Relaxed surfaces of PrCo2As2 (I4/mmm)

Miller indices refer to the conventional cell with roughly a = 4.0 Å, c = 10.2 Å. A slab's termination, or an adsorbate's site, needn't be the most stable one. Unless it was free, the lattice is the bulk crystal's, which may come from another functional.

A (103) slab (8 As, 8 Co and 4 Pr atoms, net moment 10.7 μB), relaxed in r2SCAN:
20
Lattice="4.049 0 0 -2.0245 7.9446 0 0 0 24.6955" pbc="T T F"
As 0 6.885 7.914
Co 2.025 1.23 8.279
As 0 2.406 8.469
Pr 2.024 4.778 8.547
Co 0 0.021 8.944
Co 0 6.535 10.28
As 0 4.204 10.806
Pr 2.025 1.779 11.171
As 2.024 7.215 11.191
Co 2.024 4.935 11.677
Co 0 3.421 13.019
As 0 1.142 13.505
Pr 0 6.578 13.524
As 2.025 4.153 13.89
Co 2.025 1.822 14.416
Co 0 0.391 15.752
Pr 0 3.578 16.149
As 2.024 5.95 16.226
Co 0 7.126 16.417
As 2.025 1.472 16.782

A (103) slab with H added as an adsorbate (16 As, 16 Co, 1 H and 8 Pr atoms, net moment 13.8 μB), relaxed in r2SCAN with the first 20 atoms held:
41
Lattice="8.0981 0 0 -2.0245 7.9446 0 0 0 24.6955" pbc="T T F"
As 0 6.885 6.664
As 4.049 6.885 6.664
Co 2.025 1.23 7.029
Co 6.074 1.23 7.029
As 0 2.406 7.219
As 4.049 2.406 7.219
Pr 2.024 4.778 7.297
Pr 6.073 4.778 7.297
Co 0 0.021 7.694
Co 4.049 0.021 7.694
Co 0 6.535 9.03
Co 4.049 6.535 9.03
As 0 4.204 9.556
As 4.049 4.204 9.556
Pr 2.025 1.779 9.921
Pr 6.074 1.779 9.921
As 2.024 7.215 9.941
As 6.073 7.215 9.941
Co 2.024 4.935 10.427
Co 6.073 4.935 10.427
Co 0.002 3.425 11.786
Co 4.049 3.419 11.779
As 4.036 1.148 12.298
As 0.014 1.152 12.289
Pr -0.001 6.609 12.319
Pr 4.052 6.604 12.274
As 2.024 4.219 12.65
As 6.075 4.194 12.648
Co 6.076 1.848 13.184
Co 2.022 1.899 13.21
Co 0.027 0.533 14.536
Co 4.023 0.534 14.544
Pr 4.044 3.676 14.915
Pr 0.007 3.721 14.97
As 2.052 6.092 15.093
As 6.046 6.094 15.08
Co 4.049 7.15 15.145
Co 0 7.003 15.319
As 2.018 1.401 15.498
As 6.081 1.48 15.491
H -0.002 6.08 16.501

A (103) slab with S added as an adsorbate (16 As, 16 Co, 8 Pr and 1 S atoms, net moment 17.2 μB), relaxed in r2SCAN with the first 20 atoms held:
41
Lattice="8.0981 0 0 -2.0245 7.9446 0 0 0 24.6955" pbc="T T F"
As 0 6.885 6.664
As 4.049 6.885 6.664
Co 2.025 1.23 7.029
Co 6.074 1.23 7.029
As 0 2.406 7.219
As 4.049 2.406 7.219
Pr 2.024 4.778 7.297
Pr 6.073 4.778 7.297
Co 0 0.021 7.694
Co 4.049 0.021 7.694
Co 0 6.535 9.03
Co 4.049 6.535 9.03
As 0 4.204 9.556
As 4.049 4.204 9.556
Pr 2.025 1.779 9.921
Pr 6.074 1.779 9.921
As 2.024 7.215 9.941
As 6.073 7.215 9.941
Co 2.024 4.935 10.427
Co 6.073 4.935 10.427
Co -0.005 3.427 11.765
Co 4.051 3.422 11.769
As 4.045 1.139 12.281
As -0.002 1.15 12.269
Pr 0.008 6.591 12.282
Pr 4.047 6.599 12.321
As 2.023 4.163 12.636
As 6.074 4.175 12.642
Co 2.016 1.866 13.136
Co 6.073 1.913 13.121
Co 0.034 0.425 14.488
Co 4.013 0.353 14.499
As 6.1 6.023 14.865
Pr -0.036 3.604 15
Pr 4.082 3.578 15.008
As 2.019 5.931 15.183
Co 4.044 6.869 15.229
Co 0.028 7.112 15.223
As 6.083 1.163 15.311
As 2.001 1.469 15.464
S 6.081 2.802 16.906

A (103) slab (16 As, 16 Co and 8 Pr atoms, net moment 21.5 μB), relaxed in r2SCAN with the first 20 atoms held:
40
Lattice="8.0981 0 0 -2.0245 7.9446 0 0 0 24.6955" pbc="T T F"
As 0 6.885 6.664
As 4.049 6.885 6.664
Co 2.025 1.23 7.029
Co 6.074 1.23 7.029
As 0 2.406 7.219
As 4.049 2.406 7.219
Pr 2.024 4.778 7.297
Pr 6.073 4.778 7.297
Co 0 0.021 7.694
Co 4.049 0.021 7.694
Co 0 6.535 9.03
Co 4.049 6.535 9.03
As 0 4.204 9.556
As 4.049 4.204 9.556
Pr 2.025 1.779 9.921
Pr 6.074 1.779 9.921
As 2.024 7.215 9.941
As 6.073 7.215 9.941
Co 2.024 4.935 10.427
Co 6.073 4.935 10.427
Co 0 3.423 11.769
Co 4.049 3.422 11.769
As 0 1.142 12.253
As 4.049 1.142 12.254
Pr -0.001 6.579 12.276
Pr 4.049 6.578 12.275
As 2.025 4.152 12.64
As 6.074 4.152 12.641
Co 2.025 1.822 13.167
Co 6.072 1.821 13.168
Co 0.002 0.393 14.5
Co 4.048 0.395 14.501
Pr 0 3.583 14.9
Pr 4.05 3.583 14.9
As 2.026 5.955 14.977
As 6.073 5.955 14.979
Co 0.001 7.128 15.172
Co 4.049 7.131 15.166
As 2.026 1.474 15.533
As 6.074 1.474 15.534
